Relaxed structures from a DFT study of CF adsorbed on bare α-Al2O3(0001)

They can include metastable forms and reference structures, such as a clean host or a free molecule. Learned potentials proposed many of the starting structures, and made any amorphous part.

A slab (Al56CFO84, net moment 1 μB), relaxed in r2SCAN+rVV10 with the first 35 atoms held:
142
Lattice="12.5758 0 0 -6.2879 10.891 0 0 0 24" pbc="T T F"
Al 0.001 0 5
Al 8.085 1.556 5
Al 3.594 3.112 5
Al -0.897 4.668 5
Al 7.187 6.224 5
Al 2.696 7.78 5
Al -1.796 9.335 5
O 11.002 0.59 5.137
O 1.299 1.069 5.137
O 3.871 1.453 5.137
O 6.511 2.146 5.137
O 9.383 2.625 5.137
O -0.621 3.009 5.137
O 2.019 3.702 5.137
O 4.892 4.181 5.137
O 7.464 4.565 5.137
O -2.472 5.258 5.137
O 0.401 5.737 5.137
O 2.972 6.121 5.137
O 5.612 6.814 5.137
O -4.091 7.293 5.137
O -1.519 7.677 5.137
O 1.121 8.369 5.137
O 3.994 8.848 5.137
O 6.565 9.233 5.137
O -3.37 9.925 5.137
O -0.498 10.404 5.137
O 2.074 10.789 5.137
Al 5.391 1.038 6.002
Al 0.899 2.594 6.002
Al 8.984 4.149 6.002
Al 4.492 5.705 6.002
Al 0.001 7.261 6.002
Al -4.49 8.817 6.002
Al 3.594 10.373 6.002
Al 2.695 0.52 6.283
Al 10.781 2.075 6.282
Al 6.288 3.632 6.284
Al 1.797 5.188 6.285
Al -2.693 6.741 6.284
Al 5.39 8.298 6.283
Al 0.899 9.853 6.282
O 4.279 0.061 7.284
O 6.791 0.561 7.284
O 9.596 0.937 7.278
O -0.214 1.617 7.28
O 2.301 2.116 7.281
O 5.102 2.49 7.281
O 7.87 3.177 7.281
O 10.385 3.674 7.281
O 0.611 4.041 7.276
O 3.378 4.73 7.282
O 5.893 5.229 7.282
O 8.694 5.602 7.282
O -1.116 6.29 7.284
O 1.402 6.786 7.282
O 4.204 7.158 7.28
O 6.971 7.841 7.283
O -3.091 8.338 7.28
O -0.287 8.714 7.28
O 2.482 9.401 7.278
O 4.997 9.897 7.28
O -4.778 10.268 7.281
Al 0.003 0.001 8.176
Al 8.088 1.563 8.171
Al 3.593 3.112 8.176
Al -0.894 4.67 8.171
Al 7.186 6.223 8.179
Al 2.694 7.783 8.174
Al -1.795 9.328 8.159
Al 5.39 1.039 8.586
Al 0.897 2.593 8.582
Al 8.985 4.155 8.585
Al 4.488 5.707 8.584
Al 0 7.255 8.614
Al -4.496 8.813 8.585
Al 3.603 10.373 8.578
O 8.378 0.117 9.46
O 11.175 0.477 9.477
O 1.113 0.975 9.477
O 3.88 1.661 9.474
O 6.683 2.035 9.478
O 9.196 2.535 9.478
O -0.611 3.209 9.478
O 2.188 3.587 9.479
O 4.705 4.088 9.479
O 7.474 4.774 9.482
O -2.3 5.149 9.479
O 0.213 5.62 9.456
O 2.975 6.331 9.474
O 5.783 6.702 9.479
O 8.303 7.202 9.485
O -1.507 7.902 9.492
O 1.292 8.272 9.47
O 3.805 8.757 9.473
O 6.572 9.44 9.478
O -3.2 9.817 9.467
O -0.674 10.294 9.485
Al 0.935 9.876 10.409
Al 2.69 0.525 10.47
Al 10.778 2.074 10.475
Al 6.284 3.634 10.478
Al 1.783 5.192 10.468
Al -2.676 6.743 10.492
Al 5.378 8.297 10.475
Al -0.897 4.671 10.745
Al -1.832 9.338 10.72
Al 8.08 1.564 10.757
Al 3.59 3.115 10.758
Al 7.188 6.227 10.76
Al 2.663 7.772 10.758
Al 6.286 10.887 10.758
O 6.953 0.434 11.603
O 9.597 1.136 11.619
O -0.402 1.52 11.623
O 2.471 2.003 11.622
O 5.11 2.695 11.626
O 7.682 3.082 11.627
O -2.019 3.558 11.617
O 0.614 4.254 11.632
O 3.188 4.639 11.62
O 6.06 5.12 11.621
O 8.707 5.812 11.629
O -1.286 6.184 11.619
O 1.548 6.661 11.603
O 4.196 7.368 11.62
O 6.781 7.75 11.627
O -2.912 8.235 11.631
O 2.28 9.316 11.594
O 5.163 9.782 11.625
O -4.767 10.471 11.618
O -2.193 10.858 11.597
O -0.283 8.907 11.676
Al 5.385 1.039 11.789
Al 0.894 2.593 11.759
Al 8.983 4.152 11.762
Al 4.484 5.711 11.761
Al -4.494 8.813 11.781
Al 3.588 10.369 11.772
Al 0.018 7.112 12.194
C -0.101 8.768 13.139
F -0.864 9.642 13.802

A slab (Al56CFO84, net moment 1 μB), relaxed in r2SCAN+rVV10 with the first 35 atoms held:
142
Lattice="12.5758 0 0 -6.2879 10.891 0 0 0 24" pbc="T T F"
Al 0.001 0 5
Al 8.085 1.556 5
Al 3.594 3.112 5
Al -0.897 4.668 5
Al 7.187 6.224 5
Al 2.696 7.78 5
Al -1.796 9.335 5
O 11.002 0.59 5.137
O 1.299 1.069 5.137
O 3.871 1.453 5.137
O 6.511 2.146 5.137
O 9.383 2.625 5.137
O -0.621 3.009 5.137
O 2.019 3.702 5.137
O 4.892 4.181 5.137
O 7.464 4.565 5.137
O -2.472 5.258 5.137
O 0.401 5.737 5.137
O 2.972 6.121 5.137
O 5.612 6.814 5.137
O -4.091 7.293 5.137
O -1.519 7.677 5.137
O 1.121 8.369 5.137
O 3.994 8.848 5.137
O 6.565 9.233 5.137
O -3.37 9.925 5.137
O -0.498 10.404 5.137
O 2.074 10.789 5.137
Al 5.391 1.038 6.002
Al 0.899 2.594 6.002
Al 8.984 4.149 6.002
Al 4.492 5.705 6.002
Al 0.001 7.261 6.002
Al -4.49 8.817 6.002
Al 3.594 10.373 6.002
Al 2.697 0.519 6.283
Al 10.779 2.075 6.282
Al 6.29 3.631 6.285
Al 1.798 5.187 6.283
Al -2.696 6.743 6.284
Al 5.391 8.297 6.282
Al 0.899 9.855 6.282
O 4.277 0.063 7.283
O 6.792 0.561 7.28
O 9.596 0.931 7.278
O -0.214 1.619 7.284
O 2.3 2.117 7.281
O 5.102 2.491 7.282
O 7.871 3.174 7.282
O 10.385 3.673 7.279
O 0.609 4.044 7.283
O 3.377 4.731 7.281
O 5.89 5.231 7.276
O 8.701 5.603 7.284
O -1.114 6.289 7.279
O 1.401 6.785 7.281
O 4.203 7.158 7.28
O 6.973 7.841 7.281
O -3.088 8.341 7.282
O -0.288 8.714 7.283
O 2.48 9.396 7.279
O 4.997 9.893 7.278
O -4.776 10.268 7.28
Al 8.088 1.556 8.173
Al 3.594 3.114 8.176
Al -0.905 4.671 8.158
Al 7.187 6.22 8.171
Al 2.695 7.778 8.175
Al -1.796 9.337 8.178
Al -6.283 10.886 8.17
Al 5.394 1.041 8.584
Al 0.9 2.594 8.585
Al 8.978 4.154 8.613
Al 4.493 5.708 8.581
Al 0 7.268 8.584
Al -4.487 8.813 8.585
Al 3.589 10.365 8.577
O 8.376 0.107 9.472
O 11.183 0.467 9.459
O 1.116 0.976 9.477
O 3.883 1.663 9.479
O 6.69 2.039 9.474
O 9.213 2.526 9.469
O -0.629 3.218 9.483
O 2.194 3.59 9.473
O 4.708 4.092 9.479
O 7.456 4.787 9.456
O -2.284 5.135 9.491
O 0.221 5.644 9.465
O 2.983 6.329 9.476
O 5.78 6.705 9.478
O 8.305 7.198 9.479
O -1.508 7.88 9.484
O 1.296 8.261 9.477
O 3.809 8.755 9.476
O 6.581 9.44 9.478
O -3.196 9.812 9.481
O -0.68 10.313 9.479
Al 10.781 2.034 10.407
Al 2.7 0.522 10.477
Al 6.3 3.641 10.468
Al 1.805 5.189 10.468
Al -2.703 6.727 10.491
Al 5.39 8.301 10.474
Al 0.904 9.866 10.474
Al -0.878 4.699 10.718
Al 7.189 6.222 10.745
Al 0.009 0.002 10.756
Al 8.095 1.589 10.758
Al 3.597 3.114 10.757
Al 2.693 7.785 10.757
Al -1.794 9.333 10.759
O 6.978 0.463 11.619
O 9.623 1.148 11.593
O -0.406 1.543 11.602
O 2.472 2.009 11.626
O 5.118 2.701 11.619
O 7.69 3.111 11.604
O 0.619 4.252 11.596
O 3.194 4.64 11.621
O 6.072 5.122 11.632
O 8.694 5.802 11.619
O -1.293 6.184 11.631
O 1.571 6.673 11.617
O 4.213 7.369 11.623
O 6.787 7.751 11.616
O -2.914 8.225 11.628
O -0.272 8.925 11.626
O 2.298 9.31 11.624
O 5.168 9.793 11.618
O -4.764 10.478 11.627
O -2.189 10.864 11.621
O -2.025 3.571 11.671
Al 5.399 1.043 11.76
Al 0.901 2.599 11.794
Al 4.493 5.71 11.758
Al -0.002 7.266 11.78
Al -4.489 8.816 11.761
Al 3.593 10.38 11.772
Al 8.846 4.21 12.194
C 10.343 3.483 13.132
F -1.089 3.699 13.79

A slab (Al56CFO84, net moment 1 μB), relaxed in r2SCAN+rVV10 with the first 35 atoms held:
142
Lattice="12.5758 0 0 -6.2879 10.891 0 0 0 24" pbc="T T F"
Al 0.001 0 5
Al 8.085 1.556 5
Al 3.594 3.112 5
Al -0.897 4.668 5
Al 7.187 6.224 5
Al 2.696 7.78 5
Al -1.796 9.335 5
O 11.002 0.59 5.137
O 1.299 1.069 5.137
O 3.871 1.453 5.137
O 6.511 2.146 5.137
O 9.383 2.625 5.137
O -0.621 3.009 5.137
O 2.019 3.702 5.137
O 4.892 4.181 5.137
O 7.464 4.565 5.137
O -2.472 5.258 5.137
O 0.401 5.737 5.137
O 2.972 6.121 5.137
O 5.612 6.814 5.137
O -4.091 7.293 5.137
O -1.519 7.677 5.137
O 1.121 8.369 5.137
O 3.994 8.848 5.137
O 6.565 9.233 5.137
O -3.37 9.925 5.137
O -0.498 10.404 5.137
O 2.074 10.789 5.137
Al 5.391 1.038 6.002
Al 0.899 2.594 6.002
Al 8.984 4.149 6.002
Al 4.492 5.705 6.002
Al 0.001 7.261 6.002
Al -4.49 8.817 6.002
Al 3.594 10.373 6.002
Al 2.695 0.519 6.277
Al 10.78 2.076 6.289
Al 6.292 3.631 6.284
Al 1.795 5.19 6.284
Al -2.693 6.738 6.279
Al 5.388 8.3 6.281
Al 0.902 9.857 6.286
O 4.275 0.065 7.285
O 6.795 0.564 7.283
O 9.592 0.936 7.294
O -0.212 1.619 7.284
O 2.301 2.122 7.277
O 5.099 2.486 7.285
O 7.871 3.179 7.279
O 10.384 3.676 7.275
O 0.622 4.048 7.292
O 3.37 4.738 7.28
O 5.889 5.233 7.277
O 8.696 5.601 7.278
O -1.106 6.282 7.282
O 1.408 6.788 7.287
O 4.201 7.164 7.286
O 6.969 7.834 7.278
O -3.086 8.325 7.26
O -0.278 8.706 7.271
O 2.48 9.405 7.29
O 4.994 9.897 7.283
O -4.781 10.264 7.272
Al 3.589 3.122 8.138
Al -1.781 9.314 8.144
Al 8.084 1.571 8.194
Al -0.9 4.666 8.178
Al 7.187 6.209 8.176
Al 2.694 7.792 8.188
Al 6.286 10.889 8.168
Al 5.407 1.034 8.605
Al 0.889 2.611 8.622
Al 8.992 4.151 8.588
Al 4.488 5.731 8.585
Al 0.018 7.253 8.594
Al -4.51 8.778 8.554
Al 3.588 10.392 8.598
O 4.714 4.099 9.438
O -3.187 9.749 9.392
O -0.681 10.286 9.448
O 8.359 0.119 9.51
O 11.192 0.496 9.483
O 1.151 0.979 9.454
O 3.826 1.677 9.481
O 6.695 2.05 9.459
O 9.2 2.544 9.493
O -0.63 3.236 9.454
O 2.209 3.563 9.531
O 7.474 4.78 9.471
O -2.296 5.149 9.482
O 0.233 5.639 9.489
O 2.986 6.335 9.495
O 5.787 6.719 9.48
O 8.302 7.191 9.468
O -1.495 7.872 9.473
O 1.296 8.267 9.495
O 3.812 8.776 9.489
O 6.594 9.455 9.475
Al 2.719 0.389 10.23
Al 10.798 2.095 10.485
Al 6.309 3.642 10.457
Al 1.787 5.175 10.52
Al -2.685 6.738 10.472
Al 5.401 8.333 10.477
Al 0.876 9.891 10.512
Al 3.642 3.191 10.681
Al -1.765 9.323 10.726
Al 0.026 0.075 10.766
Al 8.044 1.56 10.798
Al -0.865 4.658 10.757
Al 7.194 6.246 10.759
Al 2.689 7.803 10.769
O 4.061 0.002 11.461
O 5.114 2.719 11.535
O 9.6 1.156 11.634
O -0.329 1.594 11.597
O 7.686 3.107 11.632
O -1.995 3.57 11.647
O 0.644 4.216 11.623
O 3.219 4.648 11.623
O 6.065 5.138 11.61
O 8.712 5.817 11.62
O -1.287 6.193 11.619
O 1.583 6.682 11.646
O 4.22 7.403 11.634
O 6.806 7.785 11.618
O -2.917 8.252 11.596
O -0.282 8.925 11.643
O 2.294 9.34 11.638
O 5.201 9.829 11.625
O -4.702 10.545 11.56
O 6.844 0.502 11.656
Al 9.001 4.159 11.775
Al 4.5 5.745 11.779
Al 0.005 7.263 11.795
Al -4.481 8.868 11.757
Al 3.612 10.392 11.785
Al 5.256 1.093 12.046
O 2.539 2.165 12.3
Al 0.618 2.727 12.488
C 3.292 1.65 13.161
F 0.494 2.739 14.133

A slab (Al56CFO84, net moment 1 μB), relaxed in r2SCAN+rVV10 with the first 35 atoms held:
142
Lattice="12.5758 0 0 -6.2879 10.891 0 0 0 24" pbc="T T F"
Al 0.001 0 5
Al 8.085 1.556 5
Al 3.594 3.112 5
Al -0.897 4.668 5
Al 7.187 6.224 5
Al 2.696 7.78 5
Al -1.796 9.335 5
O 11.002 0.59 5.137
O 1.299 1.069 5.137
O 3.871 1.453 5.137
O 6.511 2.146 5.137
O 9.383 2.625 5.137
O -0.621 3.009 5.137
O 2.019 3.702 5.137
O 4.892 4.181 5.137
O 7.464 4.565 5.137
O -2.472 5.258 5.137
O 0.401 5.737 5.137
O 2.972 6.121 5.137
O 5.612 6.814 5.137
O -4.091 7.293 5.137
O -1.519 7.677 5.137
O 1.121 8.369 5.137
O 3.994 8.848 5.137
O 6.565 9.233 5.137
O -3.37 9.925 5.137
O -0.498 10.404 5.137
O 2.074 10.789 5.137
Al 5.391 1.038 6.002
Al 0.899 2.594 6.002
Al 8.984 4.149 6.002
Al 4.492 5.705 6.002
Al 0.001 7.261 6.002
Al -4.49 8.817 6.002
Al 3.594 10.373 6.002
Al 2.694 0.52 6.283
Al 10.783 2.074 6.284
Al 6.29 3.633 6.285
Al 1.796 5.189 6.284
Al -2.695 6.741 6.28
Al 5.389 8.299 6.283
Al 0.902 9.853 6.283
O 4.277 0.065 7.288
O 6.791 0.564 7.282
O 9.595 0.936 7.28
O -0.208 1.617 7.284
O 2.305 2.117 7.286
O 5.098 2.487 7.291
O 7.866 3.173 7.284
O 10.377 3.676 7.269
O 0.622 4.047 7.279
O 3.375 4.735 7.282
O 5.888 5.228 7.281
O 8.691 5.601 7.28
O -1.113 6.286 7.276
O 1.404 6.788 7.281
O 4.203 7.158 7.284
O 6.97 7.838 7.28
O -3.089 8.334 7.272
O -0.283 8.714 7.278
O 2.482 9.399 7.281
O 4.997 9.895 7.279
O -4.776 10.267 7.278
Al -0.896 4.663 8.148
Al 8.089 1.556 8.175
Al 3.583 3.124 8.159
Al 7.179 6.219 8.178
Al 2.697 7.781 8.183
Al -1.791 9.324 8.164
Al -6.283 10.888 8.178
Al 5.394 1.038 8.582
Al 0.895 2.604 8.633
Al 8.978 4.158 8.583
Al 4.485 5.719 8.592
Al 0.01 7.26 8.588
Al -4.502 8.799 8.573
Al 3.599 10.373 8.583
O -0.642 3.24 9.431
O -3.186 9.787 9.44
O 8.376 0.115 9.471
O 11.19 0.485 9.46
O 1.143 0.979 9.484
O 3.857 1.661 9.511
O 6.679 2.038 9.487
O 9.202 2.544 9.478
O 2.21 3.579 9.507
O 4.711 4.088 9.47
O 7.466 4.776 9.473
O -2.309 5.152 9.475
O 0.223 5.645 9.462
O 2.982 6.325 9.496
O 5.788 6.709 9.481
O 8.3 7.194 9.475
O -1.506 7.888 9.468
O 1.301 8.262 9.479
O 3.817 8.76 9.477
O 6.591 9.45 9.478
O -0.678 10.313 9.479
Al 2.709 0.434 10.356
Al 10.797 2.075 10.422
Al 6.302 3.643 10.481
Al 1.763 5.151 10.542
Al -2.703 6.751 10.471
Al 5.401 8.324 10.476
Al 0.915 9.856 10.478
Al 3.607 3.169 10.717
Al -0.89 4.706 10.691
Al 0.018 0.078 10.784
Al 8.091 1.564 10.759
Al 7.189 6.229 10.763
Al 2.7 7.778 10.761
Al -1.775 9.32 10.752
O 6.967 0.454 11.62
O 9.61 1.155 11.608
O -0.426 1.579 11.598
O 5.099 2.701 11.612
O 7.709 3.097 11.623
O 0.559 4.262 11.621
O 3.198 4.638 11.646
O 6.059 5.123 11.622
O 8.712 5.796 11.621
O -1.308 6.215 11.597
O 1.578 6.679 11.64
O 4.225 7.383 11.631
O 6.797 7.76 11.626
O -2.926 8.243 11.611
O -0.266 8.916 11.628
O 2.316 9.319 11.617
O 5.193 9.814 11.62
O -4.733 10.508 11.594
O -2.205 10.867 11.576
Al 5.389 1.039 11.73
O -1.954 3.57 11.656
O 2.55 2.038 11.814
Al 9.023 4.147 11.818
Al 4.488 5.724 11.786
Al 0.002 7.256 11.812
Al -4.495 8.842 11.785
Al 3.613 10.391 11.787
Al -0.013 2.94 12.618
C 1.838 2.009 12.82
F -0.639 3.208 14.136
